Relaxed structures from a DFT study of these cases:
- Ru in place of one Rh atom in the top plane of the stepped Rh(211) surface
- Ru in place of one Rh atom 0.7 Å below the stepped Rh(211) surface
- Ru in place of one Rh atom 2.2 Å below the stepped Rh(211) surface
- Ru in place of one Rh atom 4.5 Å below the stepped Rh(211) surface

They can include metastable forms, forms that only their symmetry keeps from distorting, and reference structures, such as a clean host or a free molecule. Many lattices were held, and may come from another functional. Learned potentials proposed many of the starting structures, and made any amorphous part.

A slab (55 Rh and 1 Ru atoms), relaxed in rev-vdW-DF2 with the first 16 atoms held:
56
Lattice="8.5123 0 0 -1.7025 8.3403 0 0 0 23.6" pbc="T T F"
Rh 4.256 1.738 5.5
Rh 5.959 3.823 5.5
Rh -0.851 5.908 5.5
Rh 0.851 7.993 5.5
Rh 6.81 1.39 6.277
Rh 0 3.475 6.277
Rh 1.702 5.56 6.277
Rh 3.405 7.645 6.277
Rh 0.851 1.042 7.054
Rh 2.554 3.128 7.054
Rh 4.256 5.213 7.054
Rh 5.959 7.298 7.054
Rh 3.405 0.695 7.831
Rh 5.107 2.78 7.831
Rh 6.81 4.865 7.831
Rh 0 6.95 7.831
Rh 5.976 0.333 8.578
Rh 7.679 2.418 8.578
Rh 0.871 4.503 8.575
Rh 2.572 6.587 8.575
Rh 1.712 2.076 9.379
Rh 3.415 4.162 9.38
Rh 5.119 6.247 9.379
Rh -1.692 8.332 9.379
Rh 4.264 1.73 10.14
Rh 5.968 3.817 10.14
Rh -0.842 5.902 10.141
Rh 0.859 7.985 10.141
Rh 6.814 1.387 10.899
Rh 0.006 3.475 10.9
Rh 1.708 5.555 10.904
Rh 3.406 7.639 10.9
Rh 0.849 1.041 11.702
Rh 2.552 3.126 11.701
Rh 4.258 5.215 11.701
Rh 5.96 7.3 11.702
Rh 3.394 0.7 12.449
Rh 5.098 2.788 12.441
Rh 6.803 4.875 12.449
Rh -0.008 6.957 12.453
Rh 5.971 0.341 13.221
Rh 7.67 2.422 13.221
Rh 0.866 4.506 13.219
Rh 2.568 6.591 13.219
Rh 8.508 0.003 14.106
Rh 1.712 2.075 14.063
Rh 3.416 4.161 14.059
Rh 5.119 6.248 14.063
Rh 4.278 1.74 14.74
Rh 5.961 3.8 14.74
Rh -0.849 5.901 14.738
Rh 0.858 7.992 14.738
Ru 6.767 1.425 15.399
Rh -0.046 3.479 15.458
Rh 1.67 5.587 15.456
Rh 3.392 7.689 15.458

A slab (55 Rh and 1 Ru atoms), relaxed in rev-vdW-DF2 with the first 16 atoms held:
56
Lattice="8.5123 0 0 -1.7025 8.3403 0 0 0 23.6" pbc="T T F"
Rh 4.256 1.738 5.5
Rh 5.959 3.823 5.5
Rh -0.851 5.908 5.5
Rh 0.851 7.993 5.5
Rh 6.81 1.39 6.277
Rh 0 3.475 6.277
Rh 1.702 5.56 6.277
Rh 3.405 7.645 6.277
Rh 0.851 1.042 7.054
Rh 2.554 3.128 7.054
Rh 4.256 5.213 7.054
Rh 5.959 7.298 7.054
Rh 3.405 0.695 7.831
Rh 5.107 2.78 7.831
Rh 6.81 4.865 7.831
Rh 0 6.95 7.831
Rh 5.977 0.333 8.579
Rh 7.679 2.417 8.581
Rh 0.869 4.503 8.582
Rh 2.572 6.589 8.581
Rh 1.713 2.076 9.379
Rh 3.416 4.161 9.379
Rh 5.118 6.247 9.38
Rh -1.693 8.332 9.38
Rh 4.265 1.731 10.139
Rh 5.97 3.819 10.136
Rh -0.84 5.898 10.137
Rh 0.858 7.983 10.136
Rh 6.813 1.387 10.908
Rh 0.002 3.471 10.909
Rh 1.707 5.559 10.909
Rh 3.408 7.643 10.908
Rh 0.851 1.044 11.701
Rh 2.551 3.13 11.7
Rh 4.255 5.213 11.701
Rh 5.962 7.295 11.699
Rh 6.8 4.872 12.447
Rh -0.009 6.958 12.447
Rh 3.396 0.707 12.457
Rh 5.094 2.787 12.457
Rh 5.968 0.34 13.224
Rh 7.672 2.424 13.222
Rh 0.866 4.506 13.223
Rh 2.564 6.593 13.222
Rh 1.728 2.08 14.08
Rh 3.415 4.146 14.08
Rh 5.118 6.245 14.057
Rh -1.69 8.332 14.057
Ru 4.279 1.719 14.672
Rh 5.948 3.814 14.742
Rh -0.849 5.906 14.735
Rh 0.857 8.005 14.742
Rh 6.75 1.43 15.457
Rh -0.04 3.505 15.453
Rh 1.665 5.594 15.453
Rh 3.354 7.696 15.457

A slab (55 Rh and 1 Ru atoms), relaxed in rev-vdW-DF2 with the first 16 atoms held:
56
Lattice="8.5123 0 0 -1.7025 8.3403 0 0 0 23.6" pbc="T T F"
Rh 4.256 1.738 5.5
Rh 5.959 3.823 5.5
Rh -0.851 5.908 5.5
Rh 0.851 7.993 5.5
Rh 6.81 1.39 6.277
Rh 0 3.475 6.277
Rh 1.702 5.56 6.277
Rh 3.405 7.645 6.277
Rh 0.851 1.042 7.054
Rh 2.554 3.128 7.054
Rh 4.256 5.213 7.054
Rh 5.959 7.298 7.054
Rh 3.405 0.695 7.831
Rh 5.107 2.78 7.831
Rh 6.81 4.865 7.831
Rh 0 6.95 7.831
Rh 5.977 0.332 8.582
Rh 7.681 2.417 8.573
Rh 0.871 4.501 8.581
Rh 2.573 6.587 8.573
Rh 1.713 2.075 9.379
Rh 3.417 4.162 9.379
Rh 5.119 6.247 9.381
Rh -1.692 8.331 9.381
Rh 4.264 1.731 10.137
Rh 5.969 3.814 10.142
Rh -0.839 5.897 10.138
Rh 0.861 7.984 10.142
Rh 6.806 1.382 10.913
Rh 0.003 3.47 10.907
Rh 1.708 5.558 10.907
Rh 3.412 7.65 10.913
Rh 0.851 1.044 11.695
Rh 2.553 3.128 11.698
Rh 4.255 5.213 11.695
Rh 5.946 7.308 11.709
Rh 6.8 4.871 12.447
Rh -0.007 6.958 12.447
Rh 3.409 0.7 12.451
Rh 5.103 2.775 12.451
Ru 5.965 0.343 13.246
Rh 7.667 2.407 13.216
Rh 0.863 4.508 13.216
Rh 2.58 6.602 13.216
Rh 5.12 6.255 14.047
Rh -1.7 8.328 14.047
Rh 1.709 2.073 14.053
Rh 3.418 4.167 14.053
Rh 4.257 1.737 14.735
Rh 5.961 3.814 14.74
Rh -0.849 5.906 14.729
Rh 0.86 7.992 14.74
Rh 6.766 1.413 15.45
Rh -0.033 3.509 15.446
Rh 1.663 5.586 15.446
Rh 3.374 7.684 15.45

A slab (55 Rh and 1 Ru atoms), relaxed in rev-vdW-DF2 with the first 16 atoms held:
56
Lattice="8.5123 0 0 -1.7025 8.3403 0 0 0 23.6" pbc="T T F"
Rh 4.256 1.738 5.5
Rh 5.959 3.823 5.5
Rh -0.851 5.908 5.5
Rh 0.851 7.993 5.5
Rh 6.81 1.39 6.277
Rh 0 3.475 6.277
Rh 1.702 5.56 6.277
Rh 3.405 7.645 6.277
Rh 0.851 1.042 7.054
Rh 2.554 3.128 7.054
Rh 4.256 5.213 7.054
Rh 5.959 7.298 7.054
Rh 3.405 0.695 7.831
Rh 5.107 2.78 7.831
Rh 6.81 4.865 7.831
Rh 0 6.95 7.831
Rh 5.98 0.339 8.595
Rh 7.674 2.413 8.595
Rh 0.868 4.502 8.582
Rh 2.572 6.59 8.582
Rh 1.711 2.078 9.376
Rh 3.414 4.163 9.382
Rh 5.116 6.249 9.376
Rh -1.7 8.338 9.386
Rh 4.276 1.729 10.143
Rh 5.971 3.805 10.143
Rh -0.842 5.899 10.141
Rh 0.862 7.985 10.141
Ru 6.811 1.39 10.909
Rh -0.005 3.461 10.911
Rh 1.706 5.558 10.91
Rh 3.417 7.653 10.911
Rh 0.84 1.043 11.693
Rh 2.554 3.128 11.698
Rh 4.256 5.213 11.698
Rh 5.956 7.309 11.693
Rh 5.109 2.779 12.439
Rh -0.009 6.958 12.447
Rh 3.399 0.701 12.451
Rh 6.803 4.87 12.451
Rh 5.98 0.342 13.214
Rh 7.672 2.414 13.214
Rh 0.863 4.506 13.222
Rh 2.568 6.594 13.222
Rh 1.712 2.079 14.06
Rh 3.414 4.163 14.073
Rh 5.115 6.247 14.061
Rh -1.694 8.334 14.067
Rh 4.261 1.735 14.734
Rh 5.962 3.818 14.734
Rh -0.852 5.906 14.735
Rh 0.852 7.993 14.735
Rh 6.774 1.418 15.458
Rh -0.031 3.508 15.462
Rh 1.662 5.593 15.454
Rh 3.365 7.669 15.462
